Relaxed structures from a DFT study of Hf on Te's site in free-standing monolayer 2H-MoTe2

They can include metastable forms and reference structures, such as a clean host or a free molecule. Learned potentials proposed many of the starting structures, and made any amorphous part.

A slab (HfMo36Te71, charge -2), relaxed in HSE06:
108
Lattice="21.0747 0 0 -10.5374 18.2512 0 0 0 20" pbc="T T F"
Te -8.564 17.119 8.035
Te 3.535 2.008 8.24
Te 17.435 2.046 8.237
Te -1.788 5.139 8.205
Te 7.033 2.022 8.341
Te 1.734 5.062 8.261
Te 3.504 8.112 8.341
Te 14.037 8.13 8.347
Te -3.518 8.154 8.309
Te -1.729 11.157 8.337
Te 8.77 11.18 8.349
Te 12.292 11.173 8.337
Te -6.914 14.132 8.272
Te -3.449 14.177 8.326
Te 7.003 14.197 8.324
Te 5.187 17.235 8.349
Te 8.627 17.262 8.266
Te 10.512 2.035 8.41
Te 14 2.04 8.373
Te 5.229 5.044 8.419
Te 8.758 5.075 8.37
Te 12.267 5.082 8.363
Te 15.795 5.101 8.387
Te 0 8.099 8.388
Te 7.009 8.112 8.364
Te 10.52 8.127 8.396
Te -5.24 11.15 8.376
Te 1.764 11.154 8.35
Te 5.262 11.151 8.394
Te 0.017 14.191 8.386
Te 3.506 14.197 8.371
Te 10.591 14.287 8.418
Te -5.223 17.219 8.4
Te -1.736 17.231 8.353
Te 1.73 17.24 8.365
Te -0.057 1.864 8.559
Mo 10.738 17.701 9.878
Mo 19.073 3.184 10.013
Mo 3.425 0.012 10.057
Mo 7.09 0.024 10.147
Mo 17.418 0.107 10.099
Mo 5.245 2.93 10.131
Mo 15.784 3.031 10.132
Mo 1.883 3.062 10.057
Mo -0.032 5.988 10.092
Mo 3.408 6.103 10.128
Mo 14.004 6.123 10.144
Mo -3.462 6.165 10.102
Mo -1.794 9.149 10.128
Mo 1.787 9.14 10.142
Mo 15.815 9.105 10.137
Mo 12.31 9.164 10.143
Mo -7.02 12.18 10.129
Mo -3.452 12.18 10.14
Mo 7.032 12.197 10.15
Mo 10.543 12.161 10.123
Mo -5.213 15.11 10.119
Mo 5.267 15.206 10.147
Mo -8.517 15.268 10.073
Mo 8.683 15.28 10.098
Mo 13.997 0 10.159
Mo 8.728 3.059 10.168
Mo 12.278 3.074 10.169
Mo 7.028 6.098 10.159
Mo 10.517 6.073 10.162
Mo 5.25 9.094 10.157
Mo 8.742 9.161 10.153
Mo 0.012 12.14 10.151
Mo 3.488 12.174 10.158
Mo -1.755 15.212 10.153
Mo 1.765 15.224 10.163
Mo -0.012 18.225 10.169
Hf -0.217 1.642 11.384
Te 10.603 14.305 11.781
Te -5.297 17.229 11.82
Te 8.772 17.381 11.818
Te 3.421 1.968 11.927
Te 10.511 2.035 11.932
Te 14.039 2.043 11.94
Te 17.566 2.058 11.941
Te -1.77 5.049 11.914
Te 1.681 4.983 11.917
Te 5.205 5.031 11.866
Te 15.822 5.108 11.866
Te -3.506 8.124 11.939
Te -0.011 8.061 11.854
Te 3.486 8.089 11.95
Te 10.528 8.141 11.911
Te 14.045 8.136 11.937
Te -1.74 11.141 11.943
Te -5.249 11.154 11.895
Te 5.269 11.155 11.918
Te 8.79 11.198 11.936
Te 12.29 11.192 11.927
Te -6.956 14.177 11.948
Te -3.48 14.181 11.95
Te 0.008 14.184 11.926
Te 3.521 14.201 11.942
Te 7.042 14.232 11.945
Te -8.742 17.236 11.945
Te 5.242 17.251 11.927
Te 6.993 2.014 11.962
Te 8.755 5.08 11.96
Te 12.283 5.094 11.956
Te 7.01 8.117 11.952
Te 1.757 11.141 11.951
Te -1.76 17.226 11.961
Te 1.742 17.238 11.965

A slab (HfMo36Te71, charge +2), relaxed in rev-vdW-DF2:
108
Lattice="21.2289 0 0 -10.6145 18.3848 0 0 0 20" pbc="T T F"
Te 0 2.05 8.025
Te -1.784 5.12 8.184
Te 1.784 5.121 8.183
Te -8.784 17.325 8.167
Te 8.784 17.325 8.167
Te 3.509 2.05 8.28
Te 7.059 2.062 8.34
Te 14.169 2.062 8.34
Te 17.72 2.05 8.281
Te 5.307 5.105 8.325
Te 8.845 5.105 8.35
Te 15.922 5.104 8.325
Te -3.555 8.167 8.3
Te 0 8.176 8.299
Te 3.555 8.168 8.3
Te 7.085 8.162 8.329
Te 10.615 8.156 8.338
Te 14.144 8.161 8.329
Te -5.312 11.227 8.323
Te -1.775 11.244 8.302
Te 1.775 11.245 8.302
Te 5.312 11.227 8.323
Te 8.847 11.217 8.319
Te 12.382 11.217 8.319
Te -7.08 14.288 8.313
Te -3.537 14.302 8.313
Te 0 14.311 8.325
Te 3.538 14.303 8.313
Te 7.08 14.288 8.314
Te 10.614 14.276 8.267
Te -5.288 17.368 8.296
Te -1.769 17.382 8.338
Te 1.769 17.382 8.338
Te 5.288 17.368 8.297
Te 10.614 2.057 8.357
Te 12.384 5.105 8.35
Mo 0 0.032 9.869
Mo -1.566 3.096 9.985
Mo 1.566 3.097 9.984
Mo 0 6.013 10.026
Mo 7.053 0.017 10.139
Mo 14.176 0.017 10.139
Mo 5.245 3.067 10.128
Mo 15.983 3.067 10.129
Mo -3.476 6.094 10.099
Mo 3.476 6.094 10.098
Mo -1.79 9.188 10.102
Mo 1.79 9.188 10.102
Mo 5.309 9.174 10.134
Mo 8.849 9.186 10.147
Mo 12.38 9.186 10.147
Mo 15.92 9.173 10.134
Mo 0 12.248 10.12
Mo 7.089 12.25 10.13
Mo 14.14 12.249 10.129
Mo -3.54 12.259 10.126
Mo 3.54 12.259 10.126
Mo 10.614 12.262 10.121
Mo -5.315 15.334 10.116
Mo -1.779 15.326 10.135
Mo 1.779 15.326 10.136
Mo 5.315 15.334 10.117
Mo 8.898 15.359 10.074
Mo 12.331 15.358 10.073
Mo -7.123 18.37 10.06
Mo 7.123 18.37 10.061
Mo 10.614 0.009 10.157
Mo 8.827 3.069 10.166
Mo 12.401 3.069 10.166
Mo 7.064 6.13 10.151
Mo 10.614 6.126 10.163
Mo 14.165 6.13 10.151
Hf 0.004 1.736 11.848
Te 3.342 2.037 11.868
Te 17.886 2.037 11.868
Te -1.687 5.031 11.904
Te 1.687 5.031 11.903
Te 5.261 5.107 11.936
Te 15.968 5.107 11.936
Te -3.519 8.143 11.927
Te 0 8.11 11.853
Te 3.519 8.143 11.927
Te -5.309 11.234 11.937
Te -1.769 11.223 11.929
Te 1.768 11.223 11.93
Te 5.309 11.234 11.938
Te 8.851 11.24 11.948
Te 12.378 11.24 11.948
Te -7.116 14.329 11.902
Te -3.556 14.304 11.939
Te 0 14.294 11.936
Te 3.555 14.304 11.94
Te 7.117 14.33 11.902
Te 10.615 14.314 11.917
Te -5.353 17.381 11.917
Te 5.353 17.382 11.918
Te -8.914 17.452 11.865
Te 8.916 17.454 11.866
Te 10.614 2.048 11.971
Te 7.019 2.053 11.955
Te 14.209 2.053 11.956
Te 8.832 5.111 11.974
Te 12.397 5.111 11.975
Te 7.071 8.172 11.962
Te 10.614 8.173 11.969
Te 14.158 8.172 11.962
Te -1.787 17.369 11.952
Te 1.786 17.369 11.952

A slab (HfMo81Te161, charge +2), relaxed in r2SCAN+rVV10:
243
Lattice="31.8562 0 0 -15.9281 27.5883 0 0 0 20" pbc="T T F"
Te 0 2.051 8
Te -1.788 5.128 8.178
Te 1.788 5.128 8.178
Te -14.088 26.524 8.157
Te 14.088 26.524 8.157
Te 3.514 2.051 8.273
Te 28.343 2.052 8.273
Te 5.313 5.108 8.337
Te 26.543 5.108 8.337
Te -3.561 8.175 8.313
Te 0 8.184 8.301
Te 3.561 8.175 8.313
Te -1.777 11.251 8.321
Te 1.777 11.251 8.321
Te 14.157 20.415 8.334
Te 17.699 20.415 8.334
Te -12.39 23.487 8.324
Te -8.845 23.5 8.347
Te 8.845 23.5 8.346
Te 12.39 23.487 8.323
Te 15.928 23.475 8.267
Te -10.594 26.568 8.304
Te 10.594 26.568 8.304
Te 7.059 2.063 8.358
Te 10.608 2.055 8.395
Te 14.155 2.053 8.409
Te 17.702 2.053 8.409
Te 21.249 2.056 8.395
Te 24.797 2.063 8.358
Te 8.85 5.111 8.382
Te 12.388 5.111 8.403
Te 15.928 5.111 8.41
Te 19.468 5.111 8.403
Te 23.006 5.111 8.382
Te 7.094 8.171 8.358
Te 10.625 8.17 8.392
Te 14.16 8.169 8.404
Te 17.697 8.169 8.404
Te 21.231 8.17 8.392
Te 24.762 8.171 8.358
Te -5.32 11.235 8.361
Te 5.32 11.235 8.361
Te 8.857 11.233 8.379
Te 12.392 11.231 8.391
Te 15.928 11.23 8.395
Te 19.464 11.231 8.391
Te 22.999 11.233 8.379
Te -7.086 14.301 8.371
Te -3.546 14.308 8.358
Te 0 14.31 8.354
Te 3.546 14.308 8.358
Te 7.086 14.301 8.371
Te 10.622 14.296 8.379
Te 14.159 14.291 8.381
Te 17.697 14.291 8.381
Te 21.234 14.296 8.38
Te -8.852 17.365 8.37
Te -5.313 17.371 8.373
Te -1.772 17.377 8.37
Te 1.772 17.377 8.37
Te 5.313 17.371 8.373
Te 8.852 17.365 8.37
Te 12.388 17.357 8.366
Te 15.928 17.351 8.359
Te 19.468 17.357 8.367
Te -10.618 20.427 8.351
Te -7.082 20.437 8.371
Te -3.542 20.443 8.379
Te 0 20.445 8.383
Te 3.542 20.443 8.379
Te 7.081 20.437 8.37
Te 10.618 20.427 8.351
Te -5.311 23.511 8.379
Te -1.771 23.514 8.392
Te 1.771 23.514 8.392
Te 5.311 23.511 8.378
Te -7.08 26.581 8.372
Te -3.543 26.58 8.395
Te 0 26.58 8.403
Te 3.543 26.58 8.395
Te 7.08 26.581 8.371
Mo 0 0.033 9.826
Mo -1.56 3.09 9.949
Mo 1.561 3.089 9.949
Mo 0 6.015 10.002
Mo -12.435 27.576 10.04
Mo 12.436 27.576 10.04
Mo 7.041 0.019 10.142
Mo 24.815 0.019 10.142
Mo 5.236 3.068 10.12
Mo 26.62 3.068 10.12
Mo -3.476 6.092 10.085
Mo 3.475 6.092 10.085
Mo -1.788 9.187 10.097
Mo 1.788 9.186 10.097
Mo 5.307 9.169 10.143
Mo 26.549 9.169 10.143
Mo 0 12.239 10.127
Mo -3.532 12.251 10.142
Mo 3.532 12.251 10.142
Mo 14.166 18.391 10.15
Mo 17.69 18.391 10.15
Mo 12.403 21.457 10.13
Mo 15.928 21.471 10.112
Mo 19.453 21.457 10.13
Mo -10.636 24.544 10.116
Mo 10.636 24.544 10.115
Mo 14.215 24.564 10.055
Mo 17.642 24.564 10.056
Mo 10.599 0.011 10.183
Mo 14.152 0.008 10.198
Mo 17.705 0.008 10.198
Mo 21.257 0.011 10.183
Mo 8.811 3.07 10.177
Mo 12.372 3.072 10.199
Mo 15.928 3.07 10.205
Mo 19.484 3.072 10.198
Mo 23.045 3.07 10.177
Mo 7.057 6.133 10.158
Mo 10.607 6.13 10.19
Mo 14.154 6.131 10.203
Mo 17.702 6.131 10.203
Mo 21.25 6.13 10.19
Mo 24.799 6.133 10.158
Mo 8.841 9.188 10.176
Mo 12.386 9.194 10.193
Mo 15.928 9.193 10.198
Mo 19.471 9.194 10.193
Mo 23.015 9.188 10.176
Mo 7.081 12.254 10.165
Mo 10.619 12.255 10.18
Mo 14.158 12.257 10.186
Mo 17.698 12.257 10.187
Mo 21.237 12.255 10.18
Mo 24.775 12.254 10.165
Mo -5.312 15.32 10.163
Mo -1.773 15.32 10.154
Mo 1.773 15.32 10.154
Mo 5.312 15.32 10.163
Mo 8.852 15.324 10.17
Mo 12.391 15.323 10.172
Mo 15.928 15.323 10.171
Mo 19.465 15.323 10.172
Mo 23.004 15.324 10.17
Mo -7.088 18.393 10.166
Mo -3.544 18.393 10.168
Mo 0 18.39 10.168
Mo 3.544 18.393 10.168
Mo 7.088 18.393 10.166
Mo 10.625 18.395 10.159
Mo 21.231 18.395 10.159
Mo -8.867 21.467 10.152
Mo -5.32 21.464 10.17
Mo -1.774 21.463 10.178
Mo 1.774 21.463 10.178
Mo 5.32 21.464 10.17
Mo 8.867 21.467 10.152
Mo -7.102 24.532 10.16
Mo -3.552 24.533 10.183
Mo 0 24.531 10.19
Mo 3.552 24.533 10.183
Mo 7.102 24.532 10.16
Hf 0 1.723 11.804
Te 3.319 2.035 11.832
Te 28.538 2.035 11.832
Te 0 8.1 11.826
Te -14.237 26.667 11.819
Te 14.237 26.667 11.819
Te 6.998 2.054 11.942
Te 24.858 2.054 11.942
Te -1.679 5.02 11.858
Te 1.679 5.019 11.858
Te 5.249 5.104 11.914
Te 26.607 5.104 11.914
Te -3.511 8.134 11.906
Te 3.511 8.134 11.906
Te -5.296 11.221 11.939
Te -1.762 11.21 11.921
Te 1.762 11.21 11.921
Te 5.296 11.221 11.939
Te -3.537 14.29 11.948
Te 0 14.282 11.935
Te 3.537 14.29 11.948
Te -10.64 20.449 11.944
Te 10.64 20.449 11.943
Te 14.17 20.448 11.927
Te 17.686 20.448 11.927
Te -12.442 23.54 11.879
Te -8.888 23.517 11.939
Te 8.888 23.517 11.939
Te 12.442 23.54 11.878
Te 15.928 23.524 11.886
Te -10.682 26.59 11.897
Te 10.682 26.59 11.897
Te 14.148 2.049 11.994
Te 17.709 2.049 11.994
Te 21.273 2.05 11.98
Te 10.584 2.05 11.98
Te 8.816 5.111 11.971
Te 12.374 5.112 11.994
Te 15.928 5.112 12
Te 19.482 5.112 11.994
Te 23.04 5.111 11.971
Te 7.06 8.168 11.962
Te 10.607 8.175 11.983
Te 14.154 8.177 11.995
Te 17.702 8.177 11.995
Te 21.25 8.175 11.983
Te 24.797 8.168 11.962
Te 8.842 11.236 11.97
Te 12.386 11.242 11.984
Te 15.928 11.243 11.987
Te 19.471 11.242 11.984
Te 23.015 11.236 11.97
Te -7.078 14.3 11.962
Te 7.078 14.3 11.961
Te 10.619 14.306 11.969
Te 14.159 14.309 11.973
Te 17.697 14.309 11.973
Te 21.237 14.306 11.969
Te -8.858 17.374 11.96
Te -5.315 17.367 11.959
Te -1.772 17.361 11.957
Te 1.772 17.361 11.957
Te 5.315 17.367 11.958
Te 8.858 17.374 11.96
Te 12.396 17.377 11.954
Te 15.928 17.375 11.955
Te 19.46 17.377 11.954
Te -7.099 20.443 11.955
Te -3.55 20.437 11.966
Te 0 20.433 11.967
Te 3.55 20.437 11.966
Te 7.099 20.443 11.955
Te -5.334 23.509 11.964
Te -1.778 23.504 11.977
Te 1.778 23.504 11.977
Te 5.334 23.509 11.964
Te -7.123 26.579 11.953
Te -3.559 26.573 11.982
Te 0 26.571 11.989
Te 3.559 26.573 11.982
Te 7.123 26.579 11.953

A slab (HfMo36Te71, charge +1, net moment 1 μB), relaxed in rev-vdW-DF2:
108
Lattice="21.2289 0 0 -10.6145 18.3848 0 0 0 20" pbc="T T F"
Te 0 2.043 8.042
Te 3.536 2.038 8.243
Te 17.69 2.037 8.24
Te -1.772 5.136 8.196
Te 1.771 5.132 8.2
Te -8.793 17.332 8.178
Te 8.794 17.333 8.179
Te 7.068 2.055 8.324
Te 10.614 2.053 8.341
Te 14.16 2.055 8.324
Te 5.303 5.103 8.313
Te 8.844 5.106 8.336
Te 12.384 5.106 8.336
Te 15.925 5.104 8.311
Te -3.546 8.17 8.306
Te 0 8.191 8.29
Te 3.546 8.169 8.307
Te 7.079 8.165 8.326
Te 10.614 8.163 8.331
Te 14.15 8.165 8.326
Te -5.31 11.23 8.324
Te -1.773 11.244 8.309
Te 1.774 11.244 8.309
Te 5.31 11.229 8.324
Te 8.846 11.224 8.319
Te 12.383 11.225 8.319
Te -7.078 14.291 8.31
Te -3.535 14.299 8.312
Te 0 14.307 8.322
Te 3.535 14.298 8.313
Te 7.078 14.29 8.31
Te 10.615 14.288 8.28
Te -5.285 17.36 8.289
Te -1.765 17.374 8.325
Te 1.765 17.374 8.325
Te 5.285 17.36 8.289
Mo 0.001 0.042 9.897
Mo 1.634 3.049 9.97
Mo -1.639 3.053 9.964
Mo -0.001 6.079 10.039
Mo 7.063 0.01 10.125
Mo 10.615 0.006 10.143
Mo 14.166 0.01 10.125
Mo 5.255 3.058 10.109
Mo 8.831 3.068 10.148
Mo 12.397 3.068 10.148
Mo 15.975 3.059 10.108
Mo -3.495 6.096 10.093
Mo 3.494 6.096 10.095
Mo 7.064 6.125 10.139
Mo 10.614 6.127 10.149
Mo 14.164 6.125 10.138
Mo -1.776 9.19 10.108
Mo 1.776 9.19 10.109
Mo 5.305 9.18 10.133
Mo 8.847 9.188 10.14
Mo 12.382 9.188 10.14
Mo 15.923 9.18 10.132
Mo -3.539 12.259 10.128
Mo 0 12.253 10.124
Mo 3.54 12.259 10.128
Mo 7.085 12.255 10.129
Mo 10.615 12.263 10.121
Mo 14.144 12.255 10.129
Mo -5.312 15.33 10.112
Mo -1.775 15.326 10.131
Mo 1.776 15.326 10.131
Mo 5.313 15.33 10.112
Mo 8.878 15.359 10.077
Mo 12.351 15.36 10.077
Mo -7.107 18.379 10.05
Mo 7.106 18.38 10.05
Hf -0.015 1.864 11.816
Te 3.382 2.03 11.863
Te 7.027 2.049 11.937
Te 17.847 2.031 11.863
Te 14.202 2.05 11.936
Te -1.692 5.017 11.874
Te 1.69 5.017 11.876
Te 5.267 5.096 11.923
Te 15.962 5.097 11.922
Te -3.518 8.137 11.921
Te 0 8.127 11.881
Te 3.518 8.138 11.923
Te -5.308 11.235 11.937
Te -1.769 11.226 11.932
Te 1.769 11.225 11.932
Te 5.308 11.234 11.938
Te 8.85 11.242 11.943
Te 12.379 11.242 11.943
Te -7.108 14.332 11.907
Te -3.552 14.306 11.936
Te 0 14.299 11.935
Te 3.552 14.306 11.936
Te 7.109 14.332 11.907
Te 10.615 14.324 11.91
Te -5.347 17.382 11.905
Te -1.783 17.371 11.942
Te 1.783 17.371 11.943
Te 5.347 17.382 11.905
Te -8.908 17.462 11.856
Te 8.907 17.462 11.856
Te 10.614 2.047 11.954
Te 8.833 5.108 11.958
Te 12.396 5.108 11.957
Te 7.069 8.167 11.951
Te 10.614 8.172 11.957
Te 14.159 8.168 11.951

A slab (HfMo81Te161, charge +1, net moment 1 μB), relaxed in r2SCAN+rVV10:
243
Lattice="31.8562 0 0 -15.9281 27.5883 0 0 0 20" pbc="T T F"
Te 0.001 2.047 8.022
Te 3.54 2.038 8.239
Te 28.315 2.037 8.236
Te -1.773 5.142 8.191
Te 1.773 5.138 8.195
Te -14.098 26.534 8.171
Te 14.099 26.534 8.173
Te 7.069 2.055 8.338
Te 24.787 2.055 8.338
Te 5.309 5.106 8.319
Te 26.547 5.106 8.316
Te -3.55 8.174 8.314
Te 0 8.201 8.284
Te 3.55 8.173 8.316
Te 24.77 8.172 8.348
Te -1.775 11.253 8.325
Te 1.776 11.253 8.326
Te -10.619 20.43 8.35
Te 14.158 20.424 8.337
Te 17.698 20.424 8.336
Te -12.391 23.492 8.319
Te -8.842 23.496 8.339
Te 8.843 23.496 8.34
Te 12.391 23.492 8.32
Te 15.928 23.489 8.282
Te -10.591 26.56 8.293
Te 10.592 26.559 8.293
Te 14.157 2.049 8.387
Te 17.7 2.049 8.387
Te 10.613 2.051 8.373
Te 21.243 2.05 8.373
Te 8.849 5.11 8.362
Te 12.388 5.111 8.383
Te 15.928 5.11 8.389
Te 19.468 5.11 8.383
Te 23.007 5.11 8.36
Te 7.085 8.171 8.351
Te 10.621 8.172 8.377
Te 14.159 8.172 8.388
Te 17.697 8.172 8.387
Te 21.234 8.172 8.376
Te -5.315 11.238 8.352
Te 5.315 11.237 8.354
Te 8.853 11.235 8.372
Te 12.39 11.235 8.383
Te 15.928 11.234 8.385
Te 19.465 11.235 8.381
Te 23.003 11.236 8.37
Te -7.083 14.303 8.367
Te -3.544 14.31 8.357
Te 0 14.314 8.352
Te 3.544 14.31 8.358
Te 7.083 14.303 8.369
Te 10.621 14.299 8.376
Te 14.158 14.297 8.377
Te 17.697 14.297 8.377
Te 21.235 14.3 8.374
Te -8.851 17.367 8.368
Te -5.312 17.372 8.369
Te -1.771 17.377 8.367
Te 1.771 17.376 8.368
Te 5.312 17.372 8.37
Te 8.851 17.367 8.369
Te 12.389 17.362 8.366
Te 15.928 17.359 8.36
Te 19.467 17.362 8.365
Te -7.079 20.435 8.365
Te -3.54 20.44 8.373
Te 0 20.442 8.377
Te 3.54 20.44 8.374
Te 7.079 20.435 8.366
Te 10.619 20.43 8.351
Te -5.307 23.505 8.367
Te -1.769 23.508 8.38
Te 1.77 23.508 8.381
Te 5.308 23.505 8.368
Te -7.073 26.572 8.353
Te -3.539 26.574 8.378
Te 0 26.573 8.386
Te 3.539 26.574 8.378
Te 7.073 26.572 8.353
Mo 0.001 0.047 9.86
Mo 1.627 3.047 9.939
Mo -1.63 3.051 9.933
Mo -0.001 6.089 10.016
Mo -12.417 27.582 10.031
Mo 12.417 27.583 10.032
Mo 7.056 0.009 10.123
Mo 24.801 0.009 10.123
Mo 5.248 3.061 10.098
Mo 26.609 3.062 10.097
Mo -3.496 6.092 10.078
Mo 3.495 6.092 10.08
Mo 7.058 6.124 10.141
Mo 24.798 6.124 10.139
Mo -1.772 9.188 10.098
Mo 1.771 9.187 10.099
Mo 5.302 9.177 10.136
Mo 26.553 9.177 10.134
Mo -3.536 12.253 10.14
Mo 0 12.251 10.129
Mo 3.536 12.253 10.141
Mo 14.163 18.396 10.15
Mo 17.693 18.396 10.149
Mo -8.861 21.465 10.146
Mo 8.861 21.465 10.148
Mo 12.401 21.464 10.13
Mo 15.928 21.473 10.116
Mo 19.456 21.464 10.129
Mo -10.63 24.538 10.108
Mo -7.093 24.529 10.147
Mo 7.094 24.529 10.148
Mo 10.631 24.538 10.109
Mo 14.197 24.567 10.063
Mo 17.66 24.567 10.063
Mo 10.606 0.006 10.163
Mo 14.154 0.005 10.179
Mo 17.703 0.005 10.179
Mo 21.251 0.006 10.163
Mo 8.821 3.067 10.155
Mo 12.377 3.068 10.177
Mo 15.928 3.068 10.183
Mo 19.48 3.068 10.176
Mo 23.035 3.068 10.154
Mo 10.607 6.128 10.171
Mo 14.154 6.13 10.183
Mo 17.702 6.13 10.182
Mo 21.249 6.128 10.17
Mo 8.84 9.188 10.164
Mo 12.384 9.193 10.179
Mo 15.928 9.194 10.183
Mo 19.471 9.193 10.178
Mo 23.015 9.188 10.162
Mo -7.077 12.254 10.158
Mo 7.077 12.254 10.16
Mo 10.617 12.257 10.173
Mo 14.158 12.259 10.178
Mo 17.698 12.259 10.178
Mo 21.239 12.257 10.171
Mo -8.851 15.325 10.165
Mo -5.311 15.323 10.159
Mo -1.771 15.323 10.153
Mo 1.771 15.323 10.153
Mo 5.311 15.323 10.161
Mo 8.851 15.325 10.167
Mo 12.39 15.326 10.169
Mo 15.928 15.327 10.168
Mo 19.466 15.326 10.168
Mo -10.624 18.397 10.156
Mo -7.085 18.393 10.162
Mo -3.543 18.393 10.164
Mo 0 18.392 10.165
Mo 3.543 18.393 10.165
Mo 7.085 18.393 10.163
Mo 10.624 18.397 10.157
Mo -5.316 21.462 10.163
Mo -1.772 21.461 10.171
Mo 1.773 21.461 10.172
Mo 5.317 21.463 10.163
Mo -3.547 24.529 10.17
Mo 0 24.528 10.177
Mo 3.547 24.529 10.17
Hf -0.014 1.842 11.782
Te 3.364 2.03 11.827
Te 28.493 2.032 11.827
Te -1.683 5.012 11.832
Te 1.681 5.011 11.833
Te -14.227 26.68 11.817
Te 14.227 26.681 11.817
Te 7.01 2.05 11.918
Te 24.846 2.051 11.917
Te 5.256 5.093 11.901
Te 23.038 5.107 11.949
Te 26.599 5.094 11.9
Te -3.511 8.129 11.895
Te -0.001 8.122 11.854
Te 3.509 8.129 11.897
Te 7.057 8.16 11.945
Te 24.798 8.161 11.942
Te -5.296 11.219 11.936
Te -1.764 11.213 11.918
Te 1.763 11.213 11.919
Te 5.296 11.219 11.938
Te -3.537 14.292 11.945
Te 0 14.287 11.937
Te 3.536 14.292 11.946
Te -7.094 20.444 11.95
Te -10.636 20.453 11.939
Te 10.636 20.453 11.94
Te 14.168 20.455 11.928
Te 17.688 20.455 11.927
Te -12.431 23.545 11.883
Te -8.879 23.518 11.93
Te 8.88 23.518 11.93
Te 12.432 23.545 11.884
Te 15.929 23.536 11.885
Te -10.67 26.589 11.883
Te -7.113 26.577 11.938
Te 7.114 26.578 11.938
Te 10.671 26.589 11.883
Te 10.59 2.047 11.958
Te 14.15 2.047 11.973
Te 17.707 2.048 11.973
Te 21.267 2.048 11.958
Te 8.818 5.106 11.951
Te 12.375 5.11 11.972
Te 15.928 5.11 11.978
Te 19.481 5.11 11.971
Te 10.605 8.17 11.966
Te 14.154 8.174 11.977
Te 17.702 8.174 11.976
Te 21.251 8.171 11.965
Te 8.84 11.232 11.96
Te 12.384 11.238 11.972
Te 15.928 11.24 11.975
Te 19.472 11.239 11.971
Te 23.016 11.232 11.959
Te -7.077 14.298 11.955
Te 7.077 14.298 11.957
Te 10.618 14.305 11.964
Te 14.159 14.308 11.967
Te 17.698 14.308 11.966
Te 21.238 14.305 11.963
Te -8.856 17.375 11.955
Te -5.314 17.368 11.956
Te -1.771 17.364 11.955
Te 1.771 17.364 11.955
Te 5.314 17.368 11.957
Te 8.856 17.375 11.957
Te 12.395 17.38 11.953
Te 15.928 17.379 11.952
Te 19.462 17.38 11.952
Te -3.547 20.437 11.96
Te 0 20.435 11.963
Te 3.548 20.438 11.961
Te 7.094 20.444 11.951
Te -5.329 23.509 11.954
Te -1.776 23.505 11.967
Te 1.776 23.505 11.967
Te 5.329 23.509 11.954
Te -3.555 26.572 11.965
Te 0 26.571 11.973
Te 3.556 26.572 11.965

A slab (HfMo36Te71), relaxed in rev-vdW-DF2:
108
Lattice="21.2289 0 0 -10.6145 18.3848 0 0 0 20" pbc="T T F"
Te 0 2.043 8.062
Te 3.573 2.018 8.192
Te 17.656 2.018 8.191
Te -1.765 5.149 8.192
Te 1.765 5.15 8.191
Te -8.806 17.346 8.191
Te 8.806 17.346 8.191
Te 7.08 2.046 8.3
Te 10.614 2.046 8.318
Te 14.149 2.046 8.3
Te 5.303 5.104 8.29
Te 8.845 5.108 8.315
Te 12.384 5.108 8.315
Te 15.926 5.104 8.29
Te -3.543 8.172 8.3
Te 0 8.201 8.274
Te 3.542 8.172 8.3
Te 7.077 8.17 8.315
Te 10.615 8.171 8.322
Te 14.152 8.17 8.315
Te -5.31 11.233 8.318
Te -1.773 11.243 8.303
Te 1.772 11.243 8.303
Te 5.31 11.234 8.318
Te 8.846 11.235 8.314
Te 12.383 11.235 8.314
Te -7.077 14.295 8.3
Te -3.533 14.293 8.303
Te 0 14.299 8.312
Te 3.533 14.293 8.303
Te 7.077 14.295 8.299
Te 10.615 14.305 8.29
Te -5.281 17.349 8.274
Te 5.282 17.349 8.274
Te -1.761 17.362 8.303
Te 1.761 17.362 8.303
Mo 0.001 0.062 9.93
Mo -1.716 3.033 9.93
Mo 1.716 3.034 9.93
Mo 3.531 0.004 10.033
Mo 17.698 0.005 10.033
Mo 0.001 6.12 10.033
Mo 7.076 -0.001 10.102
Mo 14.153 -0.001 10.102
Mo 5.265 3.051 10.078
Mo 8.837 3.066 10.123
Mo 12.392 3.066 10.123
Mo 15.964 3.05 10.077
Mo -3.505 6.099 10.077
Mo 3.505 6.099 10.077
Mo 7.067 6.123 10.118
Mo 10.615 6.126 10.129
Mo 14.162 6.123 10.118
Mo -5.304 9.184 10.123
Mo -1.769 9.192 10.102
Mo 1.768 9.192 10.102
Mo 5.305 9.184 10.123
Mo 8.844 9.193 10.129
Mo 12.385 9.194 10.129
Mo -3.537 12.258 10.121
Mo 0 12.252 10.117
Mo 3.536 12.257 10.12
Mo 7.082 12.263 10.122
Mo 10.615 12.267 10.117
Mo 14.147 12.263 10.123
Mo -5.307 15.321 10.102
Mo -1.773 15.323 10.117
Mo 1.773 15.323 10.117
Mo 5.307 15.321 10.101
Mo -8.854 15.364 10.077
Mo 8.854 15.364 10.077
Mo 0 18.383 10.121
Hf 0.001 2.043 11.764
Te 3.416 2.03 11.844
Te 17.813 2.03 11.845
Te -1.696 5.007 11.844
Te 1.697 5.008 11.845
Te -8.895 17.476 11.844
Te 8.896 17.476 11.844
Te 7.034 2.045 11.908
Te 10.615 2.043 11.929
Te 14.195 2.045 11.907
Te 5.272 5.087 11.898
Te 8.835 5.104 11.934
Te 12.394 5.104 11.934
Te 15.957 5.087 11.897
Te -3.519 8.133 11.908
Te 0 8.137 11.885
Te 3.519 8.133 11.907
Te 7.069 8.163 11.934
Te 10.614 8.171 11.938
Te 14.16 8.163 11.934
Te -5.308 11.235 11.928
Te -1.768 11.225 11.925
Te 1.768 11.225 11.925
Te 5.308 11.235 11.928
Te 8.848 11.246 11.933
Te 12.38 11.246 11.934
Te -7.1 14.335 11.907
Te -3.547 14.305 11.925
Te 0 14.299 11.923
Te 3.547 14.305 11.925
Te 7.099 14.335 11.907
Te 10.614 14.34 11.896
Te -5.337 17.38 11.885
Te -1.778 17.368 11.926
Te 1.778 17.368 11.926
Te 5.337 17.38 11.884
